Relaxed structures: R-3c Al2O3(0001) on R-3 ZnPtF6(01-12)

4 cells of Al2O3(0001) on 3 of ZnPtF6(01-12), with [1-210] along [2-1-10]; the film is strained by +2.9% and −1.8% in the plane and −0.1% along its normal. The learned potential PET-MAD placed the film on the substrate, for up to three pairs of terminations. DFT then relaxed up to 6 Å on each side of the interface, with the rest of the substrate held and the rest of the film rigid, and the same atoms of each slab alone.

The interface (64 Al, 90 F, 96 O, 15 Pt and 15 Zn atoms), relaxed in r2SCAN+rVV10:
280
Lattice="4.8846 0 0 0 16.1557 0 0 0 50.4" pbc="T T F"
F 3.167 4.907 7.469
F 3.167 10.292 7.469
F 3.167 15.677 7.469
F 0.874 0.302 8.641
F 1.583 2.999 8.621
F 0.874 5.687 8.641
F 1.583 8.384 8.621
F 0.874 11.072 8.641
F 1.583 13.769 8.621
Pt 2.44 4.661 9.195
Pt 2.44 10.046 9.195
Pt 2.44 15.432 9.195
Zn 0.079 1.945 9.38
Zn 0.079 7.33 9.38
Zn 0.079 12.716 9.38
F 3.281 0.951 9.749
F 4.012 3.636 9.724
F 3.281 6.336 9.749
F 4.012 9.021 9.724
F 3.281 11.722 9.749
F 4.012 14.407 9.724
F 1.676 4.379 11.016
F 1.676 9.764 11.016
F 1.676 15.149 11.016
F 0.845 1.685 11.167
F 0.845 7.071 11.167
F 0.845 12.456 11.167
F 3.326 2.418 12.291
F 4.087 5.148 12.309
F 3.326 7.803 12.291
F 4.087 10.534 12.309
F 3.326 13.188 12.291
F 4.087 15.919 12.309
Pt 0.007 1.435 12.909
Zn 2.434 4.13 12.866
Pt 0.007 6.82 12.909
Zn 2.434 9.515 12.866
Pt 0.007 12.205 12.909
Zn 2.434 14.901 12.866
F 1.589 0.464 13.484
F 0.797 3.119 13.469
F 1.589 5.849 13.484
F 0.797 8.504 13.469
F 1.589 11.234 13.484
F 0.797 13.889 13.469
F 4.093 1.187 14.661
F 3.234 3.893 14.728
F 4.093 6.572 14.661
F 3.234 9.278 14.728
F 4.093 11.957 14.661
F 3.234 14.663 14.728
F 1.645 1.961 15.92
F 0.853 4.616 15.905
F 1.645 7.346 15.92
F 0.853 10.001 15.905
F 1.645 12.731 15.92
F 0.853 15.386 15.905
Zn 0 0.955 16.496
Pt 2.442 3.647 16.496
Zn 0 6.34 16.496
Pt 2.442 9.033 16.496
Zn 0 11.725 16.496
Pt 2.442 14.418 16.496
F 4.031 2.679 17.088
F 3.24 5.334 17.073
F 4.031 8.064 17.088
F 3.24 10.719 17.073
F 4.031 13.449 17.088
F 3.24 16.104 17.073
F 0.791 0.723 18.332
F 1.651 3.402 18.264
F 0.791 6.108 18.332
F 1.651 8.787 18.264
F 0.791 11.493 18.332
F 1.651 14.172 18.264
F 3.296 1.446 19.509
F 4.087 4.176 19.524
F 3.296 6.831 19.509
F 4.087 9.561 19.524
F 3.296 12.216 19.509
F 4.087 14.947 19.524
Pt 4.878 0.469 20.073
Zn 2.433 3.186 20.099
Pt 4.876 5.862 20.091
Pt 4.882 11.247 20.081
Zn 2.457 13.912 20.116
Zn 2.47 8.544 20.167
F 0.791 7.542 20.638
F 0.801 12.934 20.644
F 0.8 2.135 20.668
F 1.557 4.88 20.706
F 1.555 10.272 20.685
F 1.569 15.637 20.666
F 4.031 0.19 21.802
F 4.053 5.568 21.837
F 4.106 11.132 21.846
F 3.274 8.612 21.943
F 3.165 2.895 21.956
F 3.248 13.527 22.043
F 1.529 11.616 23.122
F 0.93 14.373 23.061
F 1.704 0.776 23.221
F 1.24 6.694 23.157
F 0.99 3.469 23.318
Zn 3.673 9.939 23.311
Zn 4.814 15.932 23.541
Zn 4.702 5.442 23.704
Pt 2.358 13.218 23.727
Pt 2.571 2.453 23.752
F 0.403 9.259 24.171
F 4.196 1.451 24.288
Pt 1.978 8.048 24.335
F 3.698 11.936 24.306
F 3.381 4.102 24.355
F 3.336 14.85 24.367
F 3.56 6.897 24.527
F 0.752 5.285 25.401
F 2.884 9.518 25.413
F 1.184 13.156 25.363
F 2.136 1.914 25.581
Al 0.651 5.376 27.111
Al 0.698 13.423 27.097
Al 3.02 1.431 27.155
Al 3.098 9.454 27.181
O 3.906 13.509 27.596
O 1.527 14.86 27.607
O 3.89 16.145 27.59
O 4.006 2.749 27.654
O 1.487 3.979 27.729
O 3.887 5.438 27.688
O 1.554 6.767 27.663
O 3.934 8.025 27.673
O 1.449 9.47 27.724
O 4.042 10.81 27.666
O 1.524 12.043 27.733
O 1.418 1.393 27.805
Al 3.107 4.044 28.534
Al 0.651 8.066 28.526
Al 3.158 12.12 28.517
Al 0.595 16.129 28.502
Al 3.084 14.839 28.688
Al 0.652 2.728 28.835
Al 3.111 6.757 28.767
Al 0.687 10.795 28.823
O 4.787 1.275 29.827
O 2.359 2.825 29.833
O 4.612 4.05 29.818
O 2.369 5.332 29.822
O 4.802 6.857 29.811
O 2.189 8.085 29.803
O 4.818 9.359 29.83
O 2.376 10.901 29.825
O 4.623 12.132 29.803
O 2.373 13.418 29.789
O 4.777 14.931 29.772
O 2.175 16.153 29.788
Al 3.109 1.357 30.65
Al 0.673 5.4 30.646
Al 0.669 13.481 30.63
Al 3.124 9.439 30.652
Al 0.646 0.052 31.126
Al 3.097 4.085 31.139
Al 0.655 8.127 31.136
Al 3.1 12.164 31.13
O 3.848 0.138 31.96
O 1.617 1.382 31.97
O 3.848 2.627 31.981
O 1.406 4.176 31.96
O 4.059 5.421 31.97
O 1.406 6.665 31.981
O 3.848 8.215 31.96
O 1.617 9.46 31.97
O 3.848 10.704 31.981
O 1.406 12.254 31.96
O 4.059 13.499 31.97
O 1.406 14.743 31.981
Al 0.659 2.713 32.805
Al 3.101 6.752 32.805
Al 0.659 10.791 32.805
Al 3.101 14.83 32.805
Al 3.113 1.397 33.292
Al 0.671 5.435 33.292
Al 3.113 9.474 33.292
Al 0.671 13.513 33.292
O 4.809 1.484 34.116
O 2.154 2.728 34.126
O 4.808 3.973 34.137
O 2.367 5.522 34.116
O 4.596 6.768 34.126
O 2.365 8.011 34.137
O 4.809 9.561 34.116
O 2.154 10.806 34.126
O 4.808 12.05 34.137
O 2.367 13.6 34.116
O 4.596 14.845 34.126
O 2.365 16.089 34.137
Al 0.67 0.021 34.962
Al 3.113 4.06 34.962
Al 0.67 8.098 34.962
Al 3.113 12.137 34.962
Al 0.658 2.743 35.448
Al 3.101 6.782 35.448
Al 0.658 10.821 35.448
Al 3.101 14.86 35.448
O 4.059 0.036 36.283
O 1.406 1.28 36.294
O 3.848 2.83 36.273
O 1.617 4.075 36.283
O 3.848 5.319 36.294
O 1.406 6.869 36.273
O 4.059 8.114 36.283
O 1.406 9.358 36.294
O 3.848 10.908 36.273
O 1.617 12.153 36.283
O 3.848 13.397 36.294
O 1.406 14.947 36.273
Al 3.101 1.367 37.118
Al 0.659 5.405 37.118
Al 3.101 9.444 37.118
Al 0.659 13.483 37.118
Al 0.671 0.05 37.605
Al 3.113 4.089 37.605
Al 0.671 8.128 37.605
Al 3.113 12.167 37.605
O 2.367 0.137 38.429
O 4.596 1.382 38.439
O 4.809 4.176 38.429
O 2.154 5.421 38.439
O 2.367 8.215 38.429
O 4.596 9.46 38.439
O 4.809 12.254 38.429
O 2.154 13.499 38.439
O 2.365 2.626 38.45
O 4.808 6.665 38.45
O 2.365 10.704 38.45
O 4.808 14.743 38.45
Al 0.673 2.716 39.28
Al 3.116 6.755 39.28
Al 0.673 10.793 39.28
Al 3.116 14.832 39.28
Al 3.103 1.404 39.74
Al 0.661 5.443 39.74
Al 3.103 9.482 39.74
Al 0.661 13.521 39.74
O 1.417 1.472 40.596
O 4.03 2.732 40.625
O 1.41 3.999 40.619
O 3.86 5.511 40.596
O 1.588 6.771 40.625
O 3.852 8.038 40.619
O 1.417 9.55 40.596
O 4.03 10.81 40.625
O 1.41 12.077 40.619
O 3.86 13.589 40.596
O 1.588 14.849 40.625
O 3.852 16.116 40.619
Al 0.685 0.037 41.615
Al 3.127 4.076 41.615
Al 0.685 8.115 41.615
Al 3.127 12.153 41.615
Al 0.689 2.744 41.879
Al 3.131 6.783 41.879
Al 0.689 10.822 41.879
Al 3.131 14.861 41.879
O 2.292 2.832 42.739
O 4.734 6.87 42.739
O 2.292 10.909 42.739
O 4.734 14.948 42.739
O 4.846 1.349 42.758
O 4.667 4.03 42.76
O 2.404 5.388 42.758
O 2.224 8.069 42.76
O 4.846 9.426 42.758
O 4.667 12.108 42.76
O 2.404 13.465 42.758
O 2.224 16.147 42.76
Al 3.159 1.393 42.932
Al 0.717 5.432 42.932
Al 3.159 9.471 42.932
Al 0.717 13.51 42.932

The strained slab of R-3c Al2O3(0001) alone (64 Al and 96 O atoms), relaxed in r2SCAN+rVV10:
160
Lattice="4.8846 0 0 0 16.1557 0 0 0 28.8" pbc="T T F"
Al 3.111 1.405 6.715
Al 0.669 5.444 6.715
Al 3.111 9.483 6.715
Al 0.669 13.522 6.715
O 1.422 1.447 6.843
O 4.047 2.808 6.841
O 3.864 5.486 6.843
O 1.605 6.846 6.841
O 1.421 9.525 6.843
O 4.047 10.885 6.841
O 3.864 13.564 6.843
O 1.605 14.924 6.841
O 1.539 4.005 6.862
O 3.982 8.044 6.862
O 1.539 12.082 6.862
O 3.982 16.122 6.862
Al 0.698 0.053 7.718
Al 3.14 4.092 7.718
Al 0.698 8.13 7.718
Al 3.14 12.169 7.718
Al 0.702 2.76 7.983
Al 3.144 6.799 7.983
Al 0.701 10.837 7.982
Al 3.144 14.876 7.982
O 2.242 0.065 8.979
O 4.855 1.322 9.006
O 2.422 2.836 8.984
O 4.684 4.104 8.979
O 2.413 5.361 9.006
O 4.864 6.875 8.984
O 2.241 8.144 8.979
O 4.855 9.4 9.006
O 2.422 10.914 8.984
O 4.684 12.182 8.978
O 2.412 13.439 9.006
O 4.864 14.953 8.984
Al 3.17 1.393 9.868
Al 0.728 5.432 9.867
Al 3.17 9.471 9.868
Al 0.728 13.509 9.868
Al 0.716 0.083 10.321
Al 3.158 4.122 10.321
Al 0.716 8.161 10.321
Al 3.158 12.2 10.321
O 3.908 0.171 11.156
O 1.677 1.416 11.166
O 3.908 2.66 11.177
O 1.465 4.21 11.156
O 4.119 5.455 11.166
O 1.466 6.699 11.177
O 3.908 8.249 11.156
O 1.677 9.494 11.166
O 3.908 10.738 11.177
O 1.465 12.288 11.156
O 4.119 13.533 11.166
O 1.466 14.777 11.177
Al 0.718 2.746 12.001
Al 3.161 6.785 12.001
Al 0.718 10.824 12.001
Al 3.161 14.863 12.001
Al 3.173 1.43 12.488
Al 0.73 5.469 12.488
Al 3.173 9.508 12.488
Al 0.73 13.547 12.488
O 4.869 1.517 13.312
O 2.213 2.762 13.322
O 4.867 4.006 13.334
O 2.426 5.556 13.312
O 4.656 6.801 13.322
O 2.425 8.045 13.334
O 4.869 9.595 13.312
O 2.213 10.84 13.322
O 4.867 12.084 13.334
O 2.426 13.634 13.312
O 4.656 14.879 13.322
O 2.425 16.123 13.334
Al 0.73 0.054 14.158
Al 3.172 4.093 14.158
Al 0.73 8.132 14.158
Al 3.172 12.171 14.158
Al 0.718 2.777 14.645
Al 3.16 6.816 14.645
Al 0.718 10.855 14.645
Al 3.16 14.894 14.645
O 4.119 0.07 15.479
O 1.466 1.314 15.49
O 3.908 2.864 15.47
O 1.677 4.109 15.479
O 3.908 5.353 15.49
O 1.465 6.903 15.47
O 4.119 8.147 15.479
O 1.466 9.392 15.49
O 3.908 10.941 15.47
O 1.677 12.186 15.479
O 3.908 13.43 15.49
O 1.465 14.98 15.47
Al 3.161 1.4 16.314
Al 0.718 5.439 16.314
Al 3.161 9.478 16.314
Al 0.718 13.517 16.314
Al 0.73 0.084 16.802
Al 3.173 4.123 16.802
Al 0.73 8.162 16.802
Al 3.173 12.2 16.802
O 2.426 0.171 17.625
O 4.656 1.416 17.635
O 2.425 2.66 17.647
O 4.869 4.21 17.625
O 2.213 5.455 17.635
O 4.867 6.699 17.647
O 2.426 8.248 17.625
O 4.656 9.494 17.635
O 2.425 10.738 17.647
O 4.869 12.287 17.625
O 2.213 13.533 17.635
O 4.867 14.776 17.647
Al 0.733 2.749 18.476
Al 3.175 6.788 18.476
Al 0.733 10.827 18.476
Al 3.175 14.866 18.476
Al 3.163 1.438 18.937
Al 0.72 5.476 18.937
Al 3.163 9.515 18.937
Al 0.72 13.554 18.937
O 1.477 1.506 19.792
O 4.09 2.765 19.821
O 1.47 4.032 19.815
O 3.919 5.545 19.792
O 1.648 6.804 19.821
O 3.912 8.071 19.815
O 1.477 9.584 19.792
O 4.09 10.843 19.821
O 1.47 12.11 19.815
O 3.919 13.623 19.792
O 1.648 14.882 19.821
O 3.912 16.149 19.815
Al 0.744 0.07 20.811
Al 3.186 4.109 20.811
Al 0.744 8.148 20.811
Al 3.186 12.187 20.811
Al 0.749 2.778 21.076
Al 3.191 6.817 21.076
Al 0.749 10.856 21.076
Al 3.191 14.895 21.076
O 2.351 2.865 21.935
O 4.793 6.904 21.935
O 2.351 10.943 21.935
O 4.793 14.982 21.935
O 2.284 0.025 21.957
O 0.021 1.382 21.954
O 4.726 4.063 21.957
O 2.463 5.421 21.954
O 2.284 8.102 21.957
O 0.021 9.46 21.954
O 4.726 12.141 21.957
O 2.463 13.499 21.954
Al 3.219 1.426 22.129
Al 0.776 5.465 22.129
Al 3.219 9.504 22.129
Al 0.776 13.543 22.129
